Relaxed structures from a DFT study of these cases:
- H2 adsorbed on a full inhibitor layer of hexamethyldisilazane (bound by SiMe3(NHSiMe3) → Si2C6H18N* + ½ H2; 1.7 per nm²) on bare TiN(100)
- the reaction C6H18NSi2* + H2 → SiMe3(NHSiMe3) + H* at a full inhibitor layer of hexamethyldisilazane (bound by SiMe3(NHSiMe3) → Si2C6H18N* + ½ H2; 1.7 per nm²) on bare TiN(100)

They can include metastable forms and reference structures, such as a clean host or a free molecule. Learned potentials proposed many of the starting structures, and made any amorphous part.

A slab (C18H54N83Si6Ti80), relaxed in r2SCAN+rVV10 with the first 80 atoms held:
241
Lattice="13.3585 0 0 0 13.3585 0 0 0 27.5" pbc="T T F"
N 0 0 6
N 6.679 0 6
Ti 4.676 0.668 6
Ti 11.355 0.668 6
N 2.672 1.336 6
N 9.351 1.336 6
Ti 0.668 2.004 6
Ti 7.347 2.004 6
N 5.343 2.672 6
N 12.023 2.672 6
Ti 3.34 3.34 6
Ti 10.019 3.34 6
N 1.336 4.008 6
N 8.015 4.008 6
Ti 6.011 4.676 6
Ti 12.691 4.676 6
N 4.008 5.343 6
N 10.687 5.343 6
Ti 2.004 6.011 6
Ti 8.683 6.011 6
N 0 6.679 6
N 6.679 6.679 6
Ti 4.676 7.347 6
Ti 11.355 7.347 6
N 2.672 8.015 6
N 9.351 8.015 6
Ti 0.668 8.683 6
Ti 7.347 8.683 6
N 5.343 9.351 6
N 12.023 9.351 6
Ti 3.34 10.019 6
Ti 10.019 10.019 6
N 1.336 10.687 6
N 8.015 10.687 6
Ti 6.011 11.355 6
Ti 12.691 11.355 6
N 4.008 12.023 6
N 10.687 12.023 6
Ti 2.004 12.691 6
Ti 8.683 12.691 6
Ti 0 0 8.112
Ti 6.679 0 8.112
N 4.676 0.668 8.112
N 11.355 0.668 8.112
Ti 2.672 1.336 8.112
Ti 9.351 1.336 8.112
N 0.668 2.004 8.112
N 7.347 2.004 8.112
Ti 5.343 2.672 8.112
Ti 12.023 2.672 8.112
N 3.34 3.34 8.112
N 10.019 3.34 8.112
Ti 1.336 4.008 8.112
Ti 8.015 4.008 8.112
N 6.011 4.676 8.112
N 12.691 4.676 8.112
Ti 4.008 5.343 8.112
Ti 10.687 5.343 8.112
N 2.004 6.011 8.112
N 8.683 6.011 8.112
Ti 0 6.679 8.112
Ti 6.679 6.679 8.112
N 4.676 7.347 8.112
N 11.355 7.347 8.112
Ti 2.672 8.015 8.112
Ti 9.351 8.015 8.112
N 0.668 8.683 8.112
N 7.347 8.683 8.112
Ti 5.343 9.351 8.112
Ti 12.023 9.351 8.112
N 3.34 10.019 8.112
N 10.019 10.019 8.112
Ti 1.336 10.687 8.112
Ti 8.015 10.687 8.112
N 6.011 11.355 8.112
N 12.691 11.355 8.112
Ti 4.008 12.023 8.112
Ti 10.687 12.023 8.112
N 2.004 12.691 8.112
N 8.683 12.691 8.112
N -0.001 0.003 10.24
N 6.673 0.005 10.24
Ti 4.638 0.682 10.243
Ti 11.323 0.67 10.233
Ti 0.705 1.988 10.243
Ti 7.38 2.003 10.232
N 5.344 2.669 10.241
N 12.028 2.668 10.24
Ti 3.319 3.325 10.248
Ti 9.996 3.304 10.234
N 1.337 4.012 10.243
N 8.011 4.006 10.227
Ti 6.009 4.665 10.228
Ti 12.705 4.676 10.228
N 4.005 5.338 10.242
N 10.691 5.331 10.233
Ti 2.01 6.028 10.247
Ti 8.684 5.995 10.21
N 0.005 6.679 10.233
N 6.669 6.676 10.227
Ti 11.366 7.349 10.209
Ti 4.636 7.363 10.239
N 9.351 8.017 10.229
Ti 0.708 8.668 10.237
Ti 7.335 8.681 10.209
N 5.339 9.352 10.233
N 12.033 9.353 10.227
Ti 3.334 10.003 10.248
Ti 10.02 10.037 10.211
N 1.338 10.693 10.243
N 8.012 10.697 10.233
Ti 5.998 11.354 10.227
Ti 12.693 11.366 10.229
N 4.007 12.018 10.243
N 10.69 12.027 10.228
Ti 2.023 12.706 10.247
Ti 8.705 12.727 10.234
N 2.671 1.336 10.276
N 9.35 1.335 10.271
N 2.671 8.015 10.275
Ti 0.017 0.007 12.245
Ti 6.704 0.003 12.221
Ti 5.325 2.664 12.244
Ti 11.998 2.67 12.221
Ti 10.695 5.359 12.21
Ti 6.696 6.678 12.204
Ti 9.351 8.016 12.206
Ti 12.009 9.352 12.204
Ti 8.006 10.671 12.21
N 11.351 0.677 12.343
N 7.351 1.995 12.343
Ti 1.328 3.997 12.268
Ti 8.016 4.003 12.256
N 6.015 4.678 12.341
Ti 4.02 5.362 12.252
N 8.688 6.027 12.345
Ti 13.357 6.688 12.25
N 11.343 7.35 12.348
N 7.36 8.68 12.349
Ti 5.343 9.34 12.251
N 10.013 10.003 12.344
Ti 1.324 10.67 12.252
N 12.687 11.353 12.341
Ti 4.017 12.034 12.268
Ti 10.685 12.026 12.257
N 4.678 0.666 12.374
N 0.665 2.006 12.374
N 3.348 3.344 12.364
N 10.023 3.338 12.376
N 12.671 4.679 12.356
N 2.002 6.009 12.359
N 4.679 7.346 12.375
N 0.664 8.685 12.375
N 3.341 10.021 12.36
N 6.03 11.352 12.355
N 1.995 12.686 12.364
N 8.679 12.692 12.376
Ti 2.672 1.335 12.599
Ti 2.67 8.016 12.597
Ti 9.352 1.336 12.654
H 8.652 4.799 14.274
H 10.05 11.228 14.274
H 7.245 3.657 14.398
H 0.141 3.984 14.446
H 5.197 12.051 14.434
H 11.456 12.372 14.397
H 1.942 4.091 14.478
H 3.699 5.298 14.527
H 0.223 6.437 14.509
H 5.118 9.593 14.506
H 1.642 10.731 14.526
H 3.399 11.933 14.492
H 5.149 2.731 14.583
H 5.47 5.543 14.633
H 12.311 7.703 14.601
H 6.389 8.328 14.602
H 13.23 10.488 14.635
H 0.193 13.3 14.578
H 12.299 1.222 14.712
N 2.671 1.335 14.68
N 9.35 1.335 14.728
H 6.401 1.449 14.709
N 2.671 8.016 14.689
H 11.303 3.952 14.936
C 8.106 4.097 14.913
C 10.596 11.932 14.913
H 7.397 12.078 14.933
C 1.042 3.759 15.02
C 4.303 12.271 15.021
C 4.515 5.734 15.125
C 13.183 7.277 15.101
C 5.516 8.753 15.1
C 0.826 10.296 15.126
C 13.189 0.794 15.178
C 5.513 1.877 15.18
Si 4.049 0.723 15.501
Si 1.294 1.948 15.5
Si 4.109 7.548 15.504
Si 1.232 8.482 15.505
Si 9.226 2.791 15.67
H 7.668 4.724 15.694
H 11.033 11.306 15.695
Si 9.475 13.238 15.669
C 10.882 3.647 15.901
H 0.999 4.405 15.902
H 4.365 11.626 15.903
C 7.817 12.383 15.898
H 4.513 5.139 16.045
H 12.816 6.798 16.014
H 5.882 9.234 16.012
H 0.83 10.891 16.045
H 12.857 0.337 16.116
H 5.848 2.331 16.118
H 11.621 3.011 16.394
H 7.079 13.02 16.392
H 10.766 4.552 16.505
H 7.933 11.478 16.503
C 10.226 0.09 17.395
C 4.027 0.602 17.379
C 1.314 2.069 17.379
C 8.473 2.579 17.396
C 4.143 7.557 17.386
C 1.2 8.474 17.386
H 10.946 0.908 17.467
H 7.755 1.76 17.467
H 4.999 0.169 17.646
H 0.342 2.503 17.642
H 7.936 3.499 17.642
H 5.155 7.225 17.648
H 0.188 8.806 17.649
H 10.762 12.528 17.643
H 2.078 2.745 17.766
H 1.339 7.489 17.833
H 4.004 8.542 17.832
H 3.262 13.284 17.766
H 1.395 1.117 17.901
H 3.943 1.554 17.902
H 3.446 6.863 17.854
H 1.897 9.168 17.854
H 9.475 0.243 18.169
H 9.224 2.428 18.17

A slab (C18H56N83Si6Ti80), relaxed in r2SCAN+rVV10 with the first 80 atoms held:
243
Lattice="13.3585 0 0 0 13.3585 0 0 0 27.5" pbc="T T F"
N 0 0 6
N 6.679 0 6
Ti 4.676 0.668 6
Ti 11.355 0.668 6
N 2.672 1.336 6
N 9.351 1.336 6
Ti 0.668 2.004 6
Ti 7.347 2.004 6
N 5.343 2.672 6
N 12.023 2.672 6
Ti 3.34 3.34 6
Ti 10.019 3.34 6
N 1.336 4.008 6
N 8.015 4.008 6
Ti 6.011 4.676 6
Ti 12.691 4.676 6
N 4.008 5.343 6
N 10.687 5.343 6
Ti 2.004 6.011 6
Ti 8.683 6.011 6
N 0 6.679 6
N 6.679 6.679 6
Ti 4.676 7.347 6
Ti 11.355 7.347 6
N 2.672 8.015 6
N 9.351 8.015 6
Ti 0.668 8.683 6
Ti 7.347 8.683 6
N 5.343 9.351 6
N 12.023 9.351 6
Ti 3.34 10.019 6
Ti 10.019 10.019 6
N 1.336 10.687 6
N 8.015 10.687 6
Ti 6.011 11.355 6
Ti 12.691 11.355 6
N 4.008 12.023 6
N 10.687 12.023 6
Ti 2.004 12.691 6
Ti 8.683 12.691 6
Ti 0 0 8.112
Ti 6.679 0 8.112
N 4.676 0.668 8.112
N 11.355 0.668 8.112
Ti 2.672 1.336 8.112
Ti 9.351 1.336 8.112
N 0.668 2.004 8.112
N 7.347 2.004 8.112
Ti 5.343 2.672 8.112
Ti 12.023 2.672 8.112
N 3.34 3.34 8.112
N 10.019 3.34 8.112
Ti 1.336 4.008 8.112
Ti 8.015 4.008 8.112
N 6.011 4.676 8.112
N 12.691 4.676 8.112
Ti 4.008 5.343 8.112
Ti 10.687 5.343 8.112
N 2.004 6.011 8.112
N 8.683 6.011 8.112
Ti 0 6.679 8.112
Ti 6.679 6.679 8.112
N 4.676 7.347 8.112
N 11.355 7.347 8.112
Ti 2.672 8.015 8.112
Ti 9.351 8.015 8.112
N 0.668 8.683 8.112
N 7.347 8.683 8.112
Ti 5.343 9.351 8.112
Ti 12.023 9.351 8.112
N 3.34 10.019 8.112
N 10.019 10.019 8.112
Ti 1.336 10.687 8.112
Ti 8.015 10.687 8.112
N 6.011 11.355 8.112
N 12.691 11.355 8.112
Ti 4.008 12.023 8.112
Ti 10.687 12.023 8.112
N 2.004 12.691 8.112
N 8.683 12.691 8.112
N 0 0.003 10.232
N 6.674 0.004 10.239
Ti 4.638 0.677 10.242
Ti 11.335 0.667 10.245
Ti 7.376 2 10.231
N 5.342 2.669 10.243
N 12.028 2.666 10.245
Ti 3.311 3.318 10.239
Ti 9.996 3.304 10.238
N 1.334 4.01 10.242
N 8.011 4.004 10.231
Ti 6.012 4.671 10.22
Ti 12.703 4.674 10.229
N 4.003 5.338 10.24
N 10.688 5.331 10.234
Ti 2.006 6.032 10.239
Ti 8.683 5.992 10.217
N 0.001 6.677 10.227
N 6.669 6.679 10.227
Ti 11.364 7.346 10.208
Ti 4.637 7.366 10.235
N 9.35 8.015 10.232
Ti 0.706 8.663 10.232
Ti 7.335 8.683 10.213
N 5.342 9.352 10.228
N 12.033 9.355 10.229
Ti 3.341 10.001 10.242
Ti 10.019 10.037 10.217
N 1.342 10.692 10.242
N 8.014 10.698 10.234
Ti 6.002 11.354 10.227
Ti 12.696 11.373 10.232
N 4.007 12.019 10.238
N 10.693 12.026 10.233
Ti 2.023 12.72 10.246
Ti 8.708 12.724 10.238
N 2.671 1.338 10.278
N 9.353 1.334 10.274
Ti 0.699 1.982 10.256
N 2.672 8.016 10.271
Ti 6.703 0.002 12.224
Ti 5.321 2.67 12.229
Ti 11.994 2.668 12.232
Ti 4.02 5.362 12.235
Ti 10.688 5.352 12.217
Ti 6.692 6.674 12.205
Ti 13.352 6.695 12.245
Ti 9.352 8.015 12.21
Ti 12.009 9.355 12.205
Ti 1.335 10.653 12.232
Ti 8.014 10.679 12.219
Ti 1.327 3.999 12.267
Ti 8.005 4 12.261
N 6.006 4.676 12.337
N 12.671 4.68 12.341
N 2.004 6.014 12.343
N 11.339 7.35 12.341
N 7.362 8.679 12.346
Ti 5.347 9.343 12.251
N 3.338 10.016 12.35
N 12.701 11.342 12.346
N 6.027 11.354 12.338
Ti 4.006 12.042 12.263
Ti 10.695 12.026 12.264
Ti 0.044 13.354 12.265
N 4.678 0.674 12.385
N 11.361 0.676 12.356
N 0.667 2.01 12.388
N 7.334 1.997 12.353
N 3.346 3.348 12.371
N 10.015 3.336 12.374
N 8.684 6.022 12.361
N 4.676 7.344 12.371
N 0.668 8.684 12.369
N 10.018 10.007 12.364
N 2.011 12.688 12.357
N 8.684 12.691 12.372
Ti 9.342 1.332 12.608
Ti 2.672 8.007 12.604
Ti 2.68 1.363 12.659
H 0.346 3.943 14.322
H 4.937 12.009 14.296
H 11.376 12.649 14.327
H 0.588 0.054 14.384
H 8.341 4.82 14.355
H 0.174 6.353 14.421
H 5.03 9.746 14.388
H 10.386 11.139 14.449
H 13.332 12.965 14.407
H 7.171 3.444 14.471
H 2.029 4.596 14.477
H 12.347 7.704 14.504
H 6.363 8.534 14.491
H 0.331 10.451 14.498
H 3.154 11.711 14.46
N 9.309 1.31 14.708
N 2.669 1.388 14.728
H 11.714 3.162 14.731
H 4.088 5.284 14.689
H 5.76 5.863 14.657
N 2.679 7.98 14.699
H 6.933 12.665 14.693
H 5.949 1.392 14.949
H 10.897 4.723 14.885
H 7.859 11.171 14.869
C 1.218 4.049 14.974
C 7.982 3.984 14.971
C 13.158 7.194 15.025
C 5.489 8.95 14.994
C 4.061 12.083 14.95
C 10.702 12.058 14.957
C 4.819 5.923 15.207
C 11.006 3.731 15.341
C 7.675 12.159 15.312
Si 9.355 2.821 15.541
Si 4.179 7.683 15.496
C 0.719 10.12 15.469
Si 9.276 13.151 15.531
Si 1.228 8.308 15.572
Si 3.764 0.427 15.672
H 1.565 10.759 15.738
H 12.843 1.528 15.832
Si 1.807 2.471 15.778
H 7.509 4.469 15.829
H 0.878 4.719 15.767
H 4.266 11.371 15.753
H 11.325 11.731 15.794
C 5.403 1.324 15.896
H 12.702 6.698 15.887
H 5.869 9.489 15.867
H 4.998 5.428 16.166
H 13.279 10.327 16.188
H 5.241 2.344 16.251
H 11.495 3.882 16.307
H 7.192 11.977 16.277
H 6.062 0.821 16.609
C 0.285 1.68 16.56
H 3.518 3.979 16.744
H 0.504 0.711 17.012
C 2.844 3.231 17.168
H 2.322 12.498 17.225
H 13.25 2.333 17.344
C 9.081 2.824 17.403
C 4.265 7.831 17.371
C 1.216 7.989 17.429
C 9.528 13.14 17.395
C 3.099 13.256 17.365
H 5.322 7.662 17.611
H 10.481 0.218 17.701
H 8.113 2.411 17.694
H 9.079 3.882 17.688
H 1.474 6.958 17.685
H 0.178 8.146 17.742
H 4.009 8.824 17.745
H 9.555 12.079 17.669
H 3.441 2.565 17.787
H 2.155 3.765 17.831
H 3.687 7.092 17.924
H 3.925 12.766 17.894
H 8.731 0.247 17.974
H 2.697 0.662 18.024
H 9.859 2.333 17.984
H 1.838 8.654 18.024

A slab (C18H56N83Si6Ti80), relaxed in r2SCAN+rVV10 with the first 80 atoms held:
243
Lattice="13.3585 0 0 0 13.3585 0 0 0 27.5" pbc="T T F"
N 0 0 6
N 6.679 0 6
Ti 4.676 0.668 6
Ti 11.355 0.668 6
N 2.672 1.336 6
N 9.351 1.336 6
Ti 0.668 2.004 6
Ti 7.347 2.004 6
N 5.343 2.672 6
N 12.023 2.672 6
Ti 3.34 3.34 6
Ti 10.019 3.34 6
N 1.336 4.008 6
N 8.015 4.008 6
Ti 6.011 4.676 6
Ti 12.691 4.676 6
N 4.008 5.343 6
N 10.687 5.343 6
Ti 2.004 6.011 6
Ti 8.683 6.011 6
N 0 6.679 6
N 6.679 6.679 6
Ti 4.676 7.347 6
Ti 11.355 7.347 6
N 2.672 8.015 6
N 9.351 8.015 6
Ti 0.668 8.683 6
Ti 7.347 8.683 6
N 5.343 9.351 6
N 12.023 9.351 6
Ti 3.34 10.019 6
Ti 10.019 10.019 6
N 1.336 10.687 6
N 8.015 10.687 6
Ti 6.011 11.355 6
Ti 12.691 11.355 6
N 4.008 12.023 6
N 10.687 12.023 6
Ti 2.004 12.691 6
Ti 8.683 12.691 6
Ti 0 0 8.112
Ti 6.679 0 8.112
N 4.676 0.668 8.112
N 11.355 0.668 8.112
Ti 2.672 1.336 8.112
Ti 9.351 1.336 8.112
N 0.668 2.004 8.112
N 7.347 2.004 8.112
Ti 5.343 2.672 8.112
Ti 12.023 2.672 8.112
N 3.34 3.34 8.112
N 10.019 3.34 8.112
Ti 1.336 4.008 8.112
Ti 8.015 4.008 8.112
N 6.011 4.676 8.112
N 12.691 4.676 8.112
Ti 4.008 5.343 8.112
Ti 10.687 5.343 8.112
N 2.004 6.011 8.112
N 8.683 6.011 8.112
Ti 0 6.679 8.112
Ti 6.679 6.679 8.112
N 4.676 7.347 8.112
N 11.355 7.347 8.112
Ti 2.672 8.015 8.112
Ti 9.351 8.015 8.112
N 0.668 8.683 8.112
N 7.347 8.683 8.112
Ti 5.343 9.351 8.112
Ti 12.023 9.351 8.112
N 3.34 10.019 8.112
N 10.019 10.019 8.112
Ti 1.336 10.687 8.112
Ti 8.015 10.687 8.112
N 6.011 11.355 8.112
N 12.691 11.355 8.112
Ti 4.008 12.023 8.112
Ti 10.687 12.023 8.112
N 2.004 12.691 8.112
N 8.683 12.691 8.112
N 6.674 0.004 10.24
N 13.357 0.003 10.241
Ti 4.639 0.683 10.243
Ti 11.322 0.67 10.233
Ti 0.705 1.989 10.243
Ti 7.381 2.002 10.233
N 5.345 2.669 10.241
N 12.029 2.667 10.24
Ti 3.319 3.323 10.247
Ti 9.997 3.304 10.234
N 1.337 4.011 10.242
N 8.012 4.005 10.227
Ti 6.01 4.665 10.228
Ti 12.704 4.675 10.228
N 4.005 5.338 10.243
N 10.69 5.332 10.233
Ti 2.009 6.028 10.247
Ti 8.684 5.993 10.21
N 0.004 6.678 10.233
N 6.669 6.677 10.227
Ti 11.367 7.349 10.209
Ti 4.635 7.362 10.237
N 9.351 8.015 10.23
Ti 0.708 8.668 10.238
Ti 7.336 8.682 10.209
N 5.34 9.351 10.233
N 12.033 9.353 10.228
Ti 3.335 10.003 10.247
Ti 10.018 10.037 10.21
N 1.339 10.692 10.243
N 8.012 10.698 10.233
Ti 5.998 11.355 10.228
Ti 12.693 11.366 10.228
N 4.007 12.019 10.242
N 10.691 12.025 10.228
Ti 2.024 12.706 10.247
Ti 8.706 12.725 10.234
N 2.672 1.336 10.276
N 9.351 1.336 10.271
N 2.672 8.015 10.275
Ti 0.018 0.006 12.244
Ti 6.705 0.003 12.221
Ti 5.326 2.665 12.244
Ti 11.998 2.669 12.221
Ti 10.695 5.359 12.21
Ti 6.694 6.678 12.204
Ti 9.351 8.015 12.205
Ti 12.008 9.353 12.204
Ti 8.008 10.671 12.21
N 11.351 0.677 12.343
N 7.351 1.995 12.343
Ti 1.329 3.997 12.268
Ti 8.016 4.003 12.256
N 6.015 4.677 12.341
Ti 4.021 5.361 12.252
N 8.689 6.027 12.344
Ti 13.356 6.689 12.251
N 11.342 7.35 12.348
N 7.36 8.68 12.348
Ti 5.346 9.341 12.251
N 10.014 10.003 12.345
Ti 1.323 10.669 12.252
N 12.688 11.353 12.342
Ti 4.015 12.033 12.268
Ti 10.686 12.027 12.256
N 4.679 0.666 12.374
N 0.665 2.005 12.374
N 3.348 3.344 12.364
N 10.023 3.338 12.377
N 12.671 4.678 12.356
N 2.002 6.008 12.359
N 4.68 7.345 12.373
N 0.664 8.685 12.374
N 3.341 10.021 12.359
N 6.031 11.351 12.355
N 1.995 12.685 12.364
N 8.679 12.693 12.377
Ti 2.672 1.336 12.6
Ti 2.672 8.015 12.594
Ti 9.351 1.336 12.654
H 8.644 4.805 14.278
H 10.05 11.23 14.276
H 7.246 3.652 14.397
H 0.149 3.984 14.438
H 5.197 12.047 14.428
H 11.456 12.375 14.4
H 1.948 4.096 14.486
H 3.707 5.3 14.525
H 0.232 6.427 14.501
H 5.108 9.6 14.502
H 1.63 10.729 14.534
H 3.397 11.932 14.482
H 5.15 2.726 14.586
H 5.477 5.552 14.626
H 12.315 7.689 14.589
H 6.385 8.34 14.593
H 13.22 10.476 14.645
H 0.191 13.303 14.587
H 12.301 1.228 14.716
N 2.671 1.334 14.679
N 9.351 1.337 14.73
H 6.403 1.447 14.724
N 2.671 8.014 14.688
H 11.307 3.954 14.931
C 8.102 4.096 14.914
C 10.595 11.934 14.915
H 7.394 12.082 14.936
C 1.045 3.761 15.02
C 4.301 12.267 15.013
C 4.524 5.74 15.121
C 13.186 7.265 15.092
C 5.513 8.762 15.094
C 0.818 10.286 15.134
C 13.189 0.799 15.185
C 5.51 1.874 15.187
Si 4.047 0.716 15.501
Si 1.297 1.951 15.502
Si 4.112 7.552 15.501
Si 1.23 8.472 15.503
Si 9.229 2.794 15.668
H 7.658 4.718 15.697
H 11.033 11.308 15.697
Si 9.474 13.24 15.67
C 10.885 3.651 15.896
H 0.992 4.407 15.902
H 4.36 11.62 15.893
C 7.816 12.386 15.9
H 4.529 5.145 16.04
H 12.815 6.782 16.002
H 5.881 9.245 16.005
H 12.855 0.347 16.124
H 5.836 2.33 16.128
H 0.82 10.877 16.056
H 11.623 3.017 16.392
H 7.08 13.022 16.396
H 10.768 4.558 16.498
H 7.932 11.479 16.503
C 10.223 0.091 17.398
C 4.02 0.577 17.378
C 1.328 2.077 17.38
C 8.482 2.588 17.397
C 4.148 7.559 17.383
C 1.193 8.451 17.385
H 10.944 0.907 17.472
H 7.75 1.781 17.47
H 4.991 0.141 17.64
H 7.96 3.517 17.645
H 5.16 7.228 17.645
H 0.181 8.78 17.648
H 10.755 12.528 17.647
H 0.365 2.525 17.651
H 2.105 2.745 17.758
H 1.331 7.462 17.823
H 4.008 8.544 17.829
H 3.254 13.254 17.753
H 1.404 1.126 17.906
H 3.936 1.522 17.913
H 3.452 6.865 17.853
H 1.889 9.141 17.862
H 9.47 0.246 18.17
H 9.232 2.425 18.17
H 4.642 4.115 18.447
H 5.345 4.024 18.668

A slab (C18H54N83Si6Ti80), relaxed in r2SCAN+rVV10 with the first 80 atoms held:
241
Lattice="13.3585 0 0 0 13.3585 0 0 0 27.5" pbc="T T F"
N 0 0 6
N 6.679 0 6
Ti 4.676 0.668 6
Ti 11.355 0.668 6
N 2.672 1.336 6
N 9.351 1.336 6
Ti 0.668 2.004 6
Ti 7.347 2.004 6
N 5.343 2.672 6
N 12.023 2.672 6
Ti 3.34 3.34 6
Ti 10.019 3.34 6
N 1.336 4.008 6
N 8.015 4.008 6
Ti 6.011 4.676 6
Ti 12.691 4.676 6
N 4.008 5.343 6
N 10.687 5.343 6
Ti 2.004 6.011 6
Ti 8.683 6.011 6
N 0 6.679 6
N 6.679 6.679 6
Ti 4.676 7.347 6
Ti 11.355 7.347 6
N 2.672 8.015 6
N 9.351 8.015 6
Ti 0.668 8.683 6
Ti 7.347 8.683 6
N 5.343 9.351 6
N 12.023 9.351 6
Ti 3.34 10.019 6
Ti 10.019 10.019 6
N 1.336 10.687 6
N 8.015 10.687 6
Ti 6.011 11.355 6
Ti 12.691 11.355 6
N 4.008 12.023 6
N 10.687 12.023 6
Ti 2.004 12.691 6
Ti 8.683 12.691 6
Ti 0 0 8.112
Ti 6.679 0 8.112
N 4.676 0.668 8.112
N 11.355 0.668 8.112
Ti 2.672 1.336 8.112
Ti 9.351 1.336 8.112
N 0.668 2.004 8.112
N 7.347 2.004 8.112
Ti 5.343 2.672 8.112
Ti 12.023 2.672 8.112
N 3.34 3.34 8.112
N 10.019 3.34 8.112
Ti 1.336 4.008 8.112
Ti 8.015 4.008 8.112
N 6.011 4.676 8.112
N 12.691 4.676 8.112
Ti 4.008 5.343 8.112
Ti 10.687 5.343 8.112
N 2.004 6.011 8.112
N 8.683 6.011 8.112
Ti 0 6.679 8.112
Ti 6.679 6.679 8.112
N 4.676 7.347 8.112
N 11.355 7.347 8.112
Ti 2.672 8.015 8.112
Ti 9.351 8.015 8.112
N 0.668 8.683 8.112
N 7.347 8.683 8.112
Ti 5.343 9.351 8.112
Ti 12.023 9.351 8.112
N 3.34 10.019 8.112
N 10.019 10.019 8.112
Ti 1.336 10.687 8.112
Ti 8.015 10.687 8.112
N 6.011 11.355 8.112
N 12.691 11.355 8.112
Ti 4.008 12.023 8.112
Ti 10.687 12.023 8.112
N 2.004 12.691 8.112
N 8.683 12.691 8.112
N 0 0.003 10.243
N 6.674 0.006 10.241
Ti 4.636 0.678 10.239
Ti 11.319 0.672 10.233
Ti 0.708 1.993 10.239
Ti 7.382 2 10.233
N 5.343 2.669 10.243
N 12.028 2.666 10.241
Ti 3.311 3.321 10.243
Ti 9.995 3.306 10.237
N 1.335 4.013 10.239
N 8.009 4.004 10.229
Ti 6.008 4.672 10.22
Ti 12.702 4.674 10.229
N 4.003 5.338 10.24
N 10.689 5.332 10.236
Ti 2.009 6.026 10.247
Ti 8.683 5.991 10.217
N 0.003 6.678 10.232
N 6.669 6.679 10.227
Ti 11.364 7.349 10.212
Ti 4.636 7.363 10.236
N 9.351 8.015 10.233
Ti 0.707 8.667 10.236
Ti 7.339 8.681 10.212
N 5.341 9.353 10.232
N 12.033 9.352 10.227
Ti 3.335 10.004 10.245
Ti 10.019 10.039 10.216
N 1.34 10.693 10.24
N 8.014 10.698 10.235
Ti 6.002 11.357 10.227
Ti 12.692 11.359 10.221
N 4.009 12.017 10.24
N 10.692 12.026 10.23
Ti 2.031 12.709 10.241
Ti 8.707 12.725 10.237
N 2.672 1.335 10.271
N 9.351 1.336 10.274
N 2.672 8.015 10.274
Ti 0.027 0.003 12.227
Ti 6.708 0.011 12.224
Ti 5.313 2.669 12.227
Ti 11.996 2.663 12.223
Ti 4.022 5.366 12.247
Ti 10.687 5.356 12.219
Ti 6.694 6.679 12.204
Ti 13.355 6.691 12.249
Ti 9.351 8.015 12.211
Ti 5.348 9.338 12.246
Ti 12.009 9.352 12.205
Ti 1.322 10.668 12.246
Ti 8.013 10.674 12.217
Ti 1.331 3.994 12.266
Ti 8.005 3.998 12.259
N 6.007 4.676 12.332
N 12.669 4.678 12.345
N 7.36 8.682 12.35
N 6.034 11.352 12.342
N 12.694 11.355 12.334
Ti 4.017 12.035 12.265
Ti 10.696 12.031 12.261
N 4.678 0.674 12.379
N 11.364 0.677 12.359
N 0.665 1.998 12.378
N 7.338 1.996 12.359
N 3.345 3.339 12.365
N 10.017 3.334 12.374
N 2.002 6.012 12.353
N 8.685 6.023 12.361
N 4.68 7.346 12.373
N 11.342 7.349 12.35
N 0.664 8.686 12.373
N 3.342 10.02 12.351
N 10.017 10.007 12.359
N 1.999 12.686 12.363
N 8.686 12.697 12.372
Ti 9.352 1.338 12.649
Ti 2.671 8.018 12.589
Ti 2.67 1.327 12.663
H 0.251 3.975 14.297
H 8.309 4.784 14.311
H 10.331 11.222 14.335
H 5.096 12.196 14.282
H 7.121 3.42 14.446
H 11.526 12.587 14.413
H 2.019 4.333 14.46
H 3.734 5.291 14.507
H 0.198 6.441 14.486
H 5.197 9.573 14.495
H 1.533 10.787 14.543
H 3.446 11.493 14.523
H 11.322 3.948 14.622
H 5.495 5.569 14.632
H 12.298 7.712 14.627
H 6.419 8.271 14.649
H 13.15 10.42 14.637
H 7.393 12.045 14.587
N 2.629 1.299 14.69
N 9.351 1.339 14.742
N 2.673 8.031 14.688
C 1.128 3.919 14.948
C 7.919 3.974 14.946
C 10.74 12.041 14.945
H 12.572 1.418 15.006
C 4.253 12.089 14.969
C 4.533 5.743 15.115
C 13.178 7.274 15.1
C 5.543 8.728 15.112
C 0.753 10.279 15.133
H 5.838 1.411 15.416
Si 4.11 7.55 15.502
Si 1.227 8.48 15.502
Si 1.504 2.219 15.639
Si 9.27 2.839 15.611
C 10.855 3.86 15.607
C 7.801 12.211 15.588
Si 9.405 13.195 15.608
Si 3.627 0.324 15.72
H 0.124 0.165 15.847
C 13.266 1.237 15.834
H 7.433 4.504 15.769
H 0.913 4.614 15.764
H 4.644 11.461 15.775
H 11.254 11.534 15.766
H 10.623 4.876 15.946
H 4.535 5.143 16.032
H 12.827 6.778 16.011
H 5.893 9.211 16.03
H 7.979 11.225 16.032
H 0.709 10.858 16.061
H 7.024 12.697 16.181
C 5.134 1.316 16.251
H 11.606 3.456 16.289
H 4.856 2.325 16.562
H 12.729 1.475 16.756
H 5.671 0.847 17.08
H 2.59 11.898 17.097
H 2.892 3.57 17.173
C 2.736 12.972 17.244
C 2.171 2.76 17.327
C 8.803 2.772 17.435
C 4.138 7.54 17.384
C 1.201 8.471 17.384
C 9.831 13.244 17.443
H 1.764 0.04 17.484
H 7.879 2.22 17.618
H 5.15 7.207 17.645
H 10.738 0.449 17.668
H 8.62 3.811 17.728
H 0.187 8.792 17.651
H 10.02 12.203 17.727
H 3.443 6.836 17.84
H 1.355 7.489 17.831
H 3.993 8.518 17.843
H 1.891 9.175 17.848
H 1.332 3.192 17.883
H 2.638 2.017 17.967
H 9.03 0.253 18.081
H 9.576 2.382 18.093
H 3.365 13.091 18.131
